Relaxed structures: P42/mnm SnO2(110) on Fmmm Cs2P3(111)

5 cells of SnO2(110) on 2 of Cs2P3(111), with [1-10] along [1-10]; the film is strained by +3.7% and +1.1% in the plane and −0.9% along its normal. The learned potential PET-MAD placed the film on the substrate, for up to three pairs of terminations. DFT then relaxed up to 6 Å on each side of the interface, with the rest of the substrate held and the rest of the film rigid, and the same atoms of each slab alone.

The interface (32 Cs, 120 O, 48 P and 60 Sn atoms), relaxed in r2SCAN+rVV10:
260
Lattice="6.8602 0 0 -0.3927 16.4634 0 0 0 57.6" pbc="T T F"
Cs 3.482 2.453 6.761
Cs -0.145 10.684 6.761
P 0 1.278 6.91
P 3.234 9.509 6.91
Cs 5.48 6.579 7.154
Cs 1.854 14.811 7.154
P -0.024 3.247 7.739
P 3.21 11.478 7.739
P 2.003 7.982 7.752
P 5.237 16.213 7.752
P 4.328 0.212 9.396
P 5.599 3.701 9.441
P 0.702 8.443 9.396
P 1.972 11.933 9.441
Cs 2.172 5.139 10.165
Cs 5.406 13.371 10.165
P 4.324 2.178 10.264
P 0.697 10.41 10.264
Cs 0.839 0.955 10.415
Cs 4.072 9.187 10.415
Cs 0.36 7.944 13.022
Cs 3.594 16.175 13.022
P 3.72 6.709 13.145
P 0.093 14.94 13.145
Cs 5.878 3.72 13.258
Cs 2.252 11.951 13.258
P 2.448 5.161 13.918
P 5.682 13.393 13.918
P 0.486 0.426 14.037
P 3.72 8.658 14.037
P 1.177 5.589 15.594
P 4.411 13.82 15.594
P 6.075 0.853 15.713
P 2.448 9.085 15.713
Cs 2.645 2.295 16.372
Cs 5.878 10.527 16.372
P 1.177 7.538 16.485
P 4.411 15.769 16.485
Cs 4.537 6.303 16.609
Cs 0.91 14.534 16.609
Cs 0.753 5.094 19.25
Cs 3.986 13.326 19.25
P 4.112 3.859 19.373
P 0.486 12.091 19.373
Cs 6.271 0.87 19.486
Cs 2.645 9.102 19.486
P 2.841 2.312 20.146
P 6.075 10.544 20.146
P 4.112 5.809 20.265
P 0.486 14.04 20.265
P 1.57 2.739 21.822
P 4.804 10.971 21.822
P 2.841 6.236 21.941
P 6.075 14.467 21.941
Cs 6.271 7.677 22.6
Cs 2.645 15.909 22.6
P 1.57 4.688 22.713
P 4.804 12.92 22.713
Cs 4.929 3.454 22.837
Cs 1.303 11.685 22.837
Cs 0.999 2.24 25.443
Cs 4.582 10.47 25.522
P 4.402 0.97 25.604
P 1.137 9.234 25.558
Cs 3.18 6.231 25.833
Cs 6.184 14.421 25.83
P -0.138 7.674 26.317
P 2.712 15.873 26.361
P 4.382 2.887 26.516
P 1.157 11.173 26.468
P 1.42 16.344 28.043
P 3.008 3.363 28.109
P 5.545 8.101 28.073
P -0.124 11.59 28.155
P 1.771 1.806 28.905
P 5.539 10.025 28.973
Cs 5.229 0.455 29.249
Cs 3.084 13.162 29.227
Cs 6.093 4.705 29.444
Cs 2.169 8.805 29.367
O 4.348 1.888 31.54
O 4.215 5.185 31.519
O 4.095 8.477 31.52
O 4.021 11.796 31.535
O 3.987 15.061 31.518
O 6.497 0.232 32.64
O 6.428 3.551 32.616
O 1.919 10.125 32.616
O 1.864 13.435 32.642
O 2.201 0.251 32.727
O 2.125 3.545 32.722
Sn 4.254 3.541 32.726
Sn 4.169 6.835 32.715
O 6.32 6.814 32.666
O 2.015 6.851 32.66
Sn 4.091 10.129 32.709
O 6.218 10.13 32.739
O 6.165 13.418 32.712
Sn 4.331 0.246 32.755
Sn 4.03 13.424 32.763
Sn 0.882 1.892 32.903
Sn 0.661 8.484 32.947
Sn 0.616 11.775 32.92
Sn 0.557 15.067 32.933
Sn 0.817 5.189 32.958
O 4.316 1.897 34.122
O 4.216 5.188 34.112
O 4.134 8.481 34.11
O 4.036 11.771 34.119
O 3.985 15.068 34.122
O 0.849 1.896 34.908
O 0.784 5.19 34.937
O 0.713 8.479 34.932
O 0.648 11.776 34.918
O 0.552 15.065 34.924
O 2.999 0.242 36.18
Sn 0.907 0.251 36.224
O 5.674 0.255 36.184
Sn 4.299 1.897 36.164
Sn 0.827 3.537 36.23
O 2.919 3.532 36.182
O 5.596 3.552 36.185
Sn 4.218 5.189 36.159
Sn 0.749 6.835 36.242
O 2.841 6.825 36.182
O 5.517 6.843 36.181
Sn 4.14 8.48 36.156
Sn 0.67 10.13 36.23
O 2.762 10.117 36.187
O 5.439 10.137 36.182
Sn 4.059 11.771 36.163
Sn 0.592 13.42 36.229
O 2.685 13.415 36.184
O 5.359 13.426 36.178
Sn 3.984 15.066 36.17
O 0.866 1.896 37.469
O 0.788 5.189 37.469
O 0.709 8.481 37.469
O 0.63 11.774 37.469
O 0.552 15.066 37.469
O 4.298 1.895 38.232
O 4.22 5.188 38.232
O 4.141 8.48 38.232
O 4.062 11.773 38.232
O 3.984 15.066 38.232
Sn 4.339 0.249 39.517
O 6.444 0.234 39.516
O 2.233 0.266 39.514
Sn 0.87 1.896 39.516
Sn 4.261 3.542 39.517
O 6.365 3.526 39.516
O 2.154 3.559 39.514
Sn 0.791 5.189 39.516
Sn 4.182 6.834 39.517
O 6.287 6.819 39.516
O 2.076 6.852 39.514
Sn 0.712 8.481 39.516
O 1.997 10.144 39.514
Sn 4.103 10.127 39.517
O 6.208 10.112 39.516
Sn 0.634 11.774 39.516
O 1.919 13.437 39.514
Sn 4.025 13.42 39.517
O 6.13 13.404 39.516
Sn 0.555 15.067 39.516
O 4.296 1.896 40.801
O 4.218 5.189 40.801
O 4.139 8.481 40.801
O 4.06 11.774 40.801
O 3.982 15.066 40.801
O 0.868 1.895 41.563
O 0.789 5.188 41.563
O 0.711 8.48 41.563
O 0.632 11.773 41.563
O 0.554 15.066 41.563
Sn 0.909 0.249 42.848
O 3.014 0.234 42.848
O 5.663 0.266 42.846
Sn 4.3 1.896 42.848
Sn 0.83 3.542 42.848
O 2.935 3.526 42.848
O 5.584 3.559 42.846
Sn 4.221 5.189 42.848
Sn 0.752 6.834 42.848
O 2.857 6.819 42.848
O 5.506 6.852 42.846
Sn 4.143 8.481 42.848
Sn 0.673 10.127 42.848
O 2.778 10.112 42.848
O 5.427 10.144 42.846
Sn 4.064 11.774 42.848
Sn 0.595 13.42 42.848
O 2.7 13.404 42.848
O 5.349 13.437 42.846
Sn 3.986 15.067 42.848
O 0.866 1.896 44.132
O 0.788 5.189 44.132
O 0.709 8.481 44.132
O 0.63 11.774 44.132
O 0.552 15.066 44.132
O 4.298 1.895 44.895
O 4.22 5.188 44.895
O 4.141 8.48 44.895
O 4.062 11.773 44.895
O 3.984 15.066 44.895
Sn 4.336 0.248 46.13
Sn 4.257 3.541 46.13
Sn 4.179 6.834 46.13
Sn 4.1 10.127 46.13
Sn 4.022 13.419 46.13
O 6.426 0.241 46.165
O 2.245 0.258 46.164
Sn 0.866 1.895 46.207
O 6.348 3.533 46.165
O 2.167 3.55 46.164
Sn 0.787 5.188 46.207
O 2.088 6.843 46.164
O 6.269 6.826 46.165
Sn 0.709 8.48 46.207
O 2.01 10.136 46.164
O 6.19 10.119 46.165
Sn 0.63 11.773 46.207
O 1.931 13.429 46.164
O 6.112 13.411 46.165
Sn 0.552 15.066 46.207
O 4.293 1.895 47.431
O 4.214 5.188 47.431
O 4.136 8.481 47.431
O 4.057 11.774 47.431
O 3.978 15.066 47.431
O 0.866 1.894 48.241
O 0.787 5.186 48.241
O 0.709 8.479 48.241
O 0.63 11.772 48.241
O 0.552 15.065 48.241
Sn 4.296 1.897 49.425
Sn 4.217 5.19 49.425
Sn 4.139 8.483 49.425
Sn 4.06 11.775 49.425
Sn 3.982 15.068 49.425
O 3.073 0.246 49.667
Sn 0.905 0.25 49.672
O 5.596 0.256 49.664
Sn 0.826 3.543 49.672
O 2.995 3.539 49.667
O 5.518 3.548 49.664
Sn 0.748 6.836 49.672
O 2.916 6.832 49.667
O 5.439 6.841 49.664
Sn 0.669 10.128 49.672
O 2.838 10.124 49.667
O 5.361 10.134 49.664
Sn 0.591 13.421 49.672
O 2.759 13.417 49.667
O 5.282 13.426 49.664
O 0.859 1.897 50.81
O 0.78 5.19 50.81
O 0.702 8.482 50.81
O 0.623 11.775 50.81
O 0.545 15.068 50.81

The strained slab of P42/mnm SnO2(110) alone (120 O and 60 Sn atoms), relaxed in r2SCAN+rVV10:
180
Lattice="6.8602 0 0 -0.3927 16.4634 0 0 0 33.6" pbc="T T F"
O 4.301 1.895 7.176
O 4.222 5.188 7.176
O 4.144 8.481 7.176
O 4.065 11.774 7.176
O 3.987 15.066 7.176
Sn 4.341 0.249 8.312
O 6.508 0.246 8.331
O 2.174 0.252 8.333
O 2.096 3.545 8.333
Sn 4.262 3.542 8.312
O 6.429 3.539 8.331
O 2.017 6.837 8.333
Sn 4.184 6.835 8.312
O 6.35 6.832 8.331
O 1.939 10.13 8.332
Sn 4.105 10.127 8.312
O 6.272 10.124 8.331
O 1.86 13.422 8.332
Sn 4.027 13.42 8.313
O 6.193 13.417 8.331
Sn 0.872 1.895 8.563
Sn 0.793 5.188 8.563
Sn 0.714 8.481 8.563
Sn 0.636 11.773 8.564
Sn 0.557 15.066 8.563
O 4.303 1.895 9.746
O 4.224 5.187 9.746
O 4.145 8.48 9.747
O 4.067 11.773 9.747
O 3.989 15.066 9.747
O 0.872 1.895 10.549
O 0.794 5.188 10.549
O 0.715 8.48 10.549
O 0.637 11.773 10.549
O 0.558 15.066 10.549
O 3 0.24 11.819
O 5.685 0.256 11.818
Sn 4.303 1.895 11.773
O 2.921 3.533 11.818
O 5.607 3.549 11.818
Sn 4.225 5.187 11.773
O 2.843 6.826 11.819
O 5.528 6.842 11.818
Sn 4.146 8.48 11.773
O 2.764 10.119 11.819
O 5.45 10.134 11.819
Sn 4.068 11.773 11.773
O 2.686 13.411 11.819
O 5.371 13.427 11.819
Sn 3.989 15.065 11.773
Sn 0.912 0.249 11.853
Sn 0.834 3.542 11.853
Sn 0.755 6.834 11.853
Sn 0.677 10.127 11.853
Sn 0.598 13.419 11.853
O 0.873 1.895 13.087
O 0.794 5.188 13.087
O 0.716 8.48 13.087
O 0.637 11.773 13.087
O 0.559 15.066 13.087
O 4.305 1.894 13.85
O 4.226 5.187 13.85
O 4.148 8.48 13.85
O 4.069 11.772 13.85
O 3.991 15.065 13.85
Sn 4.346 0.248 15.135
O 6.451 0.233 15.134
O 2.24 0.266 15.133
Sn 0.876 1.895 15.135
Sn 4.267 3.541 15.135
O 6.372 3.526 15.134
O 2.161 3.558 15.133
Sn 0.798 5.188 15.135
Sn 4.189 6.834 15.135
O 6.294 6.818 15.134
O 2.082 6.851 15.133
Sn 0.719 8.481 15.135
O 2.004 10.144 15.133
Sn 4.11 10.127 15.135
O 6.215 10.111 15.134
Sn 0.641 11.773 15.135
O 1.925 13.436 15.133
Sn 4.032 13.419 15.135
O 6.137 13.404 15.134
Sn 0.562 15.066 15.135
O 4.303 1.895 16.419
O 4.224 5.188 16.419
O 4.146 8.48 16.419
O 4.067 11.773 16.419
O 3.989 15.066 16.419
O 0.875 1.894 17.182
O 0.796 5.187 17.182
O 0.718 8.48 17.182
O 0.639 11.772 17.182
O 0.56 15.065 17.182
Sn 0.916 0.248 18.466
O 3.021 0.233 18.466
O 5.67 0.266 18.464
Sn 4.306 1.895 18.466
Sn 0.837 3.541 18.466
O 2.942 3.526 18.466
O 5.591 3.558 18.464
Sn 4.228 5.188 18.466
Sn 0.759 6.834 18.466
O 2.864 6.818 18.466
O 5.513 6.851 18.464
Sn 4.149 8.481 18.466
Sn 0.68 10.127 18.466
O 2.785 10.111 18.466
O 5.434 10.144 18.464
Sn 4.071 11.773 18.466
Sn 0.602 13.419 18.466
O 2.707 13.404 18.466
O 5.356 13.436 18.464
Sn 3.992 15.066 18.466
O 0.873 1.895 19.75
O 0.794 5.188 19.75
O 0.716 8.48 19.75
O 0.637 11.773 19.75
O 0.559 15.066 19.75
O 4.305 1.894 20.513
O 4.226 5.187 20.513
O 4.148 8.48 20.513
O 4.069 11.772 20.513
O 3.991 15.065 20.513
Sn 4.343 0.248 21.749
Sn 4.264 3.541 21.749
Sn 4.186 6.833 21.749
Sn 4.107 10.126 21.749
Sn 4.029 13.419 21.749
O 6.433 0.24 21.783
O 2.252 0.257 21.782
Sn 0.873 1.895 21.826
O 2.174 3.55 21.782
O 6.354 3.533 21.783
Sn 0.794 5.187 21.826
O 2.095 6.843 21.782
O 6.276 6.825 21.783
Sn 0.716 8.48 21.826
O 2.016 10.135 21.782
O 6.197 10.118 21.783
Sn 0.637 11.773 21.826
O 1.938 13.428 21.782
O 6.119 13.411 21.783
Sn 0.559 15.065 21.826
O 4.299 1.895 23.049
O 4.221 5.188 23.049
O 4.142 8.48 23.049
O 4.064 11.773 23.049
O 3.985 15.066 23.049
O 0.873 1.893 23.86
O 0.794 5.186 23.86
O 0.716 8.479 23.86
O 0.637 11.771 23.86
O 0.559 15.064 23.86
Sn 4.303 1.897 25.043
Sn 4.224 5.189 25.043
Sn 4.146 8.482 25.043
Sn 4.067 11.775 25.043
Sn 3.989 15.068 25.043
Sn 0.912 0.25 25.29
O 3.08 0.246 25.285
O 5.603 0.255 25.282
Sn 0.833 3.542 25.29
O 3.002 3.538 25.285
O 5.525 3.548 25.282
Sn 0.755 6.835 25.29
O 2.923 6.831 25.285
O 5.446 6.84 25.282
Sn 0.676 10.128 25.29
O 2.844 10.124 25.285
O 5.368 10.133 25.282
Sn 0.598 13.42 25.29
O 2.766 13.417 25.285
O 5.289 13.426 25.282
O 0.866 1.896 26.429
O 0.787 5.189 26.429
O 0.709 8.482 26.429
O 0.63 11.774 26.429
O 0.552 15.067 26.429
